Relaxed structures: P6/mmm ThNi2(10-10) on Fm-3m TiC(100)

5 cells of ThNi2(10-10) on 8 of TiC(100), with [2-423] along [001]; the film is strained by +2.9% and −4.8% in the plane and +2.4% along its normal. The learned potential PET-MAD placed the film on the substrate, for up to three pairs of terminations. DFT then relaxed up to 6 Å on each side of the interface, with the rest of the substrate held and the rest of the film rigid, and the same atoms of each slab alone.

The interface (48 C, 40 Ni, 20 Th and 48 Ti atoms), relaxed in r2SCAN+rVV10:
156
Lattice="6.1178 6.1178 0 -6.1178 6.1178 0 0 0 38.4" pbc="T T F"
C -0.001 0 6.794
C -3.06 3.059 6.794
C -0.001 3.059 6.794
C 3.058 3.059 6.794
C -3.06 6.118 6.794
C -0.001 6.118 6.794
C 3.058 6.118 6.794
C -0.001 9.177 6.794
Ti -1.531 1.53 6.895
Ti 1.528 1.53 6.895
Ti -4.59 4.589 6.895
Ti -1.531 4.589 6.895
Ti 1.528 4.589 6.895
Ti 4.587 4.589 6.895
Ti -1.531 7.648 6.895
Ti 1.528 7.648 6.895
Ti -0.001 0.002 8.984
C 1.528 1.529 8.967
Ti -3.06 3.061 8.984
Ti -0.001 3.061 8.984
Ti 3.058 3.061 8.984
C -1.531 4.588 8.967
C 1.528 4.588 8.967
C 4.587 4.588 8.967
Ti -3.06 6.12 8.984
Ti -0.001 6.12 8.984
Ti 3.058 6.12 8.984
C -1.531 7.647 8.967
C 1.528 7.647 8.967
C 4.587 7.647 8.967
Ti -0.001 9.178 8.984
C 1.528 10.706 8.967
C 0 -0.001 11.12
Ti -1.53 1.532 11.128
Ti 1.528 1.532 11.128
C -3.059 3.058 11.12
C 0 3.058 11.12
C 3.059 3.058 11.12
Ti -4.589 4.591 11.128
Ti -1.53 4.591 11.128
Ti 1.528 4.591 11.128
Ti 4.587 4.591 11.128
C -3.059 6.117 11.12
C 0 6.117 11.12
C 3.058 6.117 11.12
Ti -1.53 7.65 11.128
Ti 1.528 7.649 11.128
C 0 9.176 11.12
C -1.531 1.532 13.307
C 1.528 1.529 13.293
Ti -3.065 3.065 13.284
Ti -0.004 3.059 13.273
C -4.59 4.592 13.291
C -1.535 4.589 13.285
C 1.53 4.589 13.288
C 4.591 4.594 13.291
Ti -6.115 6.118 13.284
Ti -3.063 6.119 13.287
Ti -0.006 6.122 13.275
Ti 3.061 6.122 13.276
C -1.531 7.651 13.28
C 1.53 7.653 13.283
Ti -3.056 9.178 13.28
Ti 0.001 9.185 13.286
Ti -1.534 1.536 15.411
Ti 1.528 1.535 15.424
C -0.002 3.055 15.443
C 3.057 3.073 15.449
Ti -4.591 4.598 15.445
Ti -1.544 4.581 15.424
Ti 1.532 4.588 15.392
Ti 4.598 4.603 15.437
C -3.071 6.123 15.445
C -0.004 6.114 15.416
C 3.063 6.122 15.443
Ti -1.535 7.655 15.414
Ti 1.532 7.654 15.421
C 0.003 9.187 15.45
C -0.007 0.025 15.48
C 3.064 9.168 15.474
Ti 0.038 3.086 17.494
Ti -3.068 6.134 17.528
Ti -0.029 6.099 17.458
Ti 3.023 6.088 17.506
C -1.547 7.654 17.524
Ti -3.038 9.193 17.527
Ti 0.006 9.171 17.538
Ti 0.005 0.054 17.577
C -4.575 4.605 17.587
C -1.532 4.601 17.579
C 4.588 4.593 17.615
C 1.524 7.633 17.563
Ti 3.049 9.172 17.583
C 1.542 1.553 17.663
C 1.522 4.582 17.66
C 4.564 7.652 17.89
Ni -1.506 4.871 19.444
Ni 1.259 7.263 19.372
Ni -1.463 7.509 19.359
Ni 1.471 10.71 19.434
Ni -1.02 10.783 19.442
Ni 1.8 1.855 19.551
Ni -1.197 2.593 19.564
Ni 3.736 6.672 19.728
Th 1.258 4.566 20.28
Ni 0.082 8.903 20.462
Ni -0.318 6.4 21.124
Th -3.013 6.141 21.254
Th 2.509 8.703 21.336
Th -0.363 1.052 21.384
Th -1.975 9.691 21.584
Ni 0.638 10.951 21.615
Ni -1.24 3.891 21.803
Ni 3.188 6.187 22.136
Ni 1.861 2.378 22.206
Ni -0.281 7.781 22.881
Ni -2.077 2.097 23.529
Ni 2.513 4.362 23.549
Ni -0.923 5.533 23.482
Ni -4.798 6.339 23.496
Ni 0.448 9.811 23.582
Th 0.229 3.097 24.774
Th -3.442 4.321 24.774
Th 5.123 5.544 24.774
Th 1.452 6.768 24.774
Th -2.218 7.992 24.774
Ni 2.676 4.32 25.942
Ni -0.995 5.544 25.942
Ni -4.665 6.768 25.942
Ni 3.899 7.991 25.942
Ni 0.229 9.215 25.942
Ni 2.059 2.486 27.22
Ni -1.612 3.71 27.22
Ni 3.282 6.157 27.22
Ni -0.388 7.381 27.22
Ni 0.835 11.051 27.22
Th -0.384 1.259 28.314
Th 0.839 4.929 28.314
Th -2.831 6.153 28.314
Th 2.063 8.6 28.314
Th -1.608 9.823 28.314
Ni 2.073 2.475 29.581
Ni -1.598 3.698 29.581
Ni 3.297 6.146 29.581
Ni -0.374 7.369 29.581
Ni 0.85 11.04 29.581
Ni 2.675 4.313 31.038
Ni -0.995 5.536 31.038
Ni -4.666 6.76 31.038
Ni 3.899 7.983 31.038
Ni 0.228 9.207 31.038
Th 0.238 3.092 31.667
Th -3.432 4.316 31.667
Th 5.133 5.539 31.667
Th 1.462 6.763 31.667
Th -2.209 7.987 31.667

The strained slab of P6/mmm ThNi2(10-10) alone (40 Ni and 20 Th atoms), relaxed in r2SCAN+rVV10:
60
Lattice="6.1178 6.1178 0 -6.1178 6.1178 0 0 0 25.6" pbc="T T F"
Ni -1.543 1.775 6.607
Ni 5.03 5.343 6.659
Ni -5.275 6.865 6.726
Ni 0.584 3.089 6.794
Ni 2.861 3.986 6.914
Ni -0.507 6.414 6.976
Ni -0.489 8.87 7.023
Ni -1.497 4.055 7.398
Ni 3.129 6.254 7.635
Ni 0.89 10.871 7.727
Th -2.874 6.329 8.218
Th 2.102 8.643 8.236
Ni 2.033 2.483 8.659
Th 0.795 5.005 8.698
Th -0.505 1.316 8.839
Th -1.617 9.983 8.928
Ni -0.367 7.504 9.114
Ni -1.802 3.989 9.765
Ni -5.09 5.114 10.047
Ni 3.11 6.079 10.054
Ni 2.387 3.825 10.781
Ni -4.486 7.349 10.763
Ni -1.036 5.955 10.874
Ni 3.756 8.171 10.929
Ni 0.244 9.072 10.886
Th 0.181 3.201 12.11
Th -3.489 4.425 12.11
Th 5.076 5.648 12.11
Th 1.405 6.872 12.11
Th -2.266 8.096 12.11
Ni 2.629 4.424 13.278
Ni -1.042 5.648 13.278
Ni -4.713 6.872 13.278
Ni 3.852 8.095 13.278
Ni 0.181 9.319 13.278
Ni 2.011 2.591 14.556
Ni -1.659 3.814 14.556
Ni 3.235 6.261 14.556
Ni -0.436 7.485 14.556
Ni 0.788 11.155 14.556
Th -0.431 1.363 15.65
Th 0.792 5.033 15.65
Th -2.879 6.257 15.65
Th 2.016 8.704 15.65
Th -1.655 9.928 15.65
Ni 2.026 2.579 16.917
Ni -1.645 3.802 16.917
Ni 3.249 6.25 16.917
Ni -0.421 7.473 16.917
Ni 0.802 11.144 16.917
Ni 2.628 4.417 18.374
Ni -1.043 5.64 18.374
Ni -4.713 6.864 18.374
Ni 3.852 8.087 18.374
Ni 0.181 9.311 18.374
Th 0.191 3.196 19.003
Th -3.48 4.42 19.003
Th 5.085 5.643 19.003
Th 1.415 6.867 19.003
Th -2.256 8.091 19.003

The interface (48 C, 40 Ni, 20 Th and 48 Ti atoms), relaxed in r2SCAN+rVV10:
156
Lattice="6.1178 6.1178 0 -6.1178 6.1178 0 0 0 40.32" pbc="T T F"
C -0.001 0 7.377
C -3.06 3.059 7.377
C -0.001 3.059 7.377
C 3.058 3.059 7.377
C -3.06 6.118 7.377
C -0.001 6.118 7.377
C 3.058 6.118 7.377
C -0.001 9.177 7.377
Ti -1.531 1.53 7.477
Ti 1.528 1.53 7.477
Ti -4.59 4.589 7.477
Ti -1.531 4.589 7.477
Ti 1.528 4.589 7.477
Ti 4.587 4.589 7.477
Ti -1.531 7.648 7.477
Ti 1.528 7.648 7.477
C 1.528 1.529 9.55
C -1.531 4.588 9.55
C 1.528 4.588 9.55
C 4.587 4.588 9.55
C -1.531 7.647 9.55
C 1.528 7.647 9.55
C 4.587 7.647 9.55
C 1.528 10.706 9.55
Ti -0.001 0.002 9.566
Ti -3.06 3.061 9.566
Ti -0.001 3.061 9.566
Ti 3.058 3.061 9.566
Ti -3.06 6.12 9.566
Ti -0.001 6.12 9.566
Ti 3.058 6.12 9.566
Ti -0.001 9.178 9.566
C 0 -0.001 11.703
Ti -1.53 1.532 11.711
Ti 1.528 1.532 11.711
C -3.059 3.058 11.703
C 0 3.058 11.703
C 3.059 3.058 11.703
Ti -4.589 4.591 11.711
Ti -1.53 4.591 11.711
Ti 1.528 4.591 11.711
Ti 4.587 4.591 11.711
C -3.059 6.117 11.703
C 0 6.117 11.703
C 3.058 6.117 11.703
Ti -1.53 7.65 11.711
Ti 1.528 7.649 11.711
C 0 9.176 11.703
C 1.529 1.53 13.88
Ti -0.001 3.06 13.855
Ti 3.059 3.059 13.862
C -1.532 4.593 13.866
C 1.53 4.586 13.873
C 4.587 4.586 13.879
Ti -3.059 6.114 13.862
Ti -0.001 6.118 13.863
Ti 3.058 6.119 13.861
Ti 6.116 6.117 13.858
C -1.532 7.647 13.885
C 1.53 7.648 13.865
C 4.586 7.646 13.865
Ti 0 9.177 13.862
Ti 3.055 9.176 13.864
C 1.527 10.706 13.874
C -3.06 3.063 16.022
C 0.005 3.053 16.008
Ti -1.534 4.598 16.003
Ti 1.54 4.584 16.003
C -6.114 6.114 16.033
C -0.008 6.124 16.032
C 3.062 6.104 16.036
Ti -4.575 7.641 15.991
Ti -1.541 7.649 15.995
Ti 1.525 7.649 16.004
Ti 4.582 7.638 15.991
C -0.016 9.174 16.037
Ti -1.536 10.696 15.999
Ti 1.524 10.71 16.01
C -3.067 6.128 16.064
C -3.054 9.168 16.067
Ti 0 3.036 18.022
Ti -0.001 0.006 18.078
Ti -3.041 3.065 18.081
C -1.536 4.587 18.143
Ti 0.009 6.133 18.089
Ti 3.059 6.104 18.106
C 1.532 7.633 18.124
Ti -0.024 9.172 18.097
C 1.536 4.59 18.175
Ti -3.079 6.117 18.154
C 4.591 7.643 18.16
Ti -3.057 9.177 18.176
C 1.523 10.706 18.2
C 1.502 1.538 18.321
C -1.522 10.703 18.298
C -1.538 7.638 18.384
Ni -1.047 4.53 19.934
Ni 1.532 8.099 19.919
Ni 1.379 4.382 20.029
Ni 4.39 7.532 20.015
Ni 1.414 10.646 20.082
Th 0.856 1.858 20.925
Th -1.051 10.826 20.897
Th -1.53 7.207 21.04
Th -2.679 3.579 21.633
Th 2.043 6.302 21.635
Ni 2.901 3.541 21.849
Ni 0.644 8.803 21.976
Ni -0.116 4.754 22.122
Ni -4.094 5.945 22.081
Ni 4.551 7.193 22.453
Ni 0.155 6.831 23.531
Ni -3.416 7.812 23.476
Ni -0.796 2.998 23.597
Ni 3.799 5.196 23.566
Ni 1.313 10.373 23.565
Th 0.273 0.528 24.693
Th 1.474 4.21 24.73
Th -2.179 5.52 24.738
Th -1.02 9.117 24.663
Th 2.679 7.946 24.87
Ni -0.961 3.053 25.908
Ni 3.933 5.5 25.908
Ni 0.262 6.724 25.908
Ni -3.408 7.947 25.908
Ni 1.486 10.394 25.908
Ni 3.32 3.666 27.176
Ni -0.35 4.89 27.176
Ni -4.021 6.113 27.176
Ni 4.544 7.337 27.176
Ni 0.873 8.56 27.176
Th 0.87 2.436 28.313
Th -2.8 3.659 28.313
Th 2.094 6.106 28.313
Th -1.577 7.33 28.313
Th -0.353 11.001 28.313
Ni 3.319 3.654 29.509
Ni -0.352 4.878 29.509
Ni -4.022 6.102 29.509
Ni 4.543 7.325 29.509
Ni 0.872 8.549 29.509
Ni -0.962 3.039 30.75
Ni 3.932 5.487 30.75
Ni 0.261 6.71 30.75
Ni -3.409 7.934 30.75
Ni 1.485 10.381 30.75
Th 0.258 0.579 31.935
Th 1.481 4.25 31.935
Th -2.189 5.473 31.935
Th 2.705 7.92 31.935
Th -0.966 9.144 31.935
Ni -0.982 3.013 33.014
Ni 3.913 5.46 33.014
Ni 0.242 6.684 33.014
Ni -3.429 7.907 33.014
Ni 1.465 10.354 33.014

The strained slab of P6/mmm ThNi2(10-10) alone (40 Ni and 20 Th atoms), relaxed in r2SCAN+rVV10:
60
Lattice="6.1178 6.1178 0 -6.1178 6.1178 0 0 0 26.88" pbc="T T F"
Ni 2.726 3.844 6.935
Ni 0.267 4.556 6.902
Ni -4.293 5.522 6.925
Ni 1.104 8.995 6.944
Ni 4.508 7.256 7.034
Th 0.856 2.305 8.129
Th -2.772 3.607 8.123
Th 2.092 6.129 8.135
Th -1.586 7.281 8.101
Th -0.41 10.942 8.123
Ni 3.433 3.529 9.119
Ni -0.491 4.925 9.063
Ni -3.991 6.103 9.155
Ni 0.818 8.466 9.191
Ni 4.539 7.295 9.34
Ni -0.939 3.106 10.495
Ni 3.895 5.375 10.502
Ni 0.193 6.646 10.498
Ni -3.372 7.897 10.5
Ni 1.473 10.355 10.476
Th -2.211 5.467 11.644
Th -0.957 9.123 11.648
Th 0.258 0.58 11.665
Th 1.475 4.238 11.66
Th 2.693 7.901 11.666
Ni -0.969 3.025 12.845
Ni 3.925 5.472 12.845
Ni 0.255 6.696 12.845
Ni -3.416 7.919 12.845
Ni 1.478 10.366 12.845
Ni 3.312 3.638 14.113
Ni -0.358 4.862 14.113
Ni -4.029 6.085 14.113
Ni 4.536 7.309 14.113
Ni 0.865 8.532 14.113
Th 0.863 2.408 15.25
Th -2.808 3.631 15.25
Th 2.086 6.078 15.25
Th -1.585 7.302 15.25
Th -0.361 10.973 15.25
Ni 3.311 3.626 16.447
Ni -0.359 4.85 16.447
Ni -4.03 6.074 16.447
Ni 4.535 7.297 16.447
Ni 0.864 8.521 16.447
Ni -0.97 3.012 17.688
Ni 3.924 5.459 17.688
Ni 0.254 6.682 17.688
Ni -3.417 7.906 17.688
Ni 1.477 10.353 17.688
Th 0.25 0.551 18.872
Th 1.473 4.222 18.872
Th -2.197 5.445 18.872
Th 2.697 7.893 18.872
Th -0.974 9.116 18.872
Ni -0.99 2.985 19.952
Ni 3.905 5.432 19.952
Ni 0.234 6.656 19.952
Ni -3.437 7.879 19.952
Ni 1.458 10.326 19.952
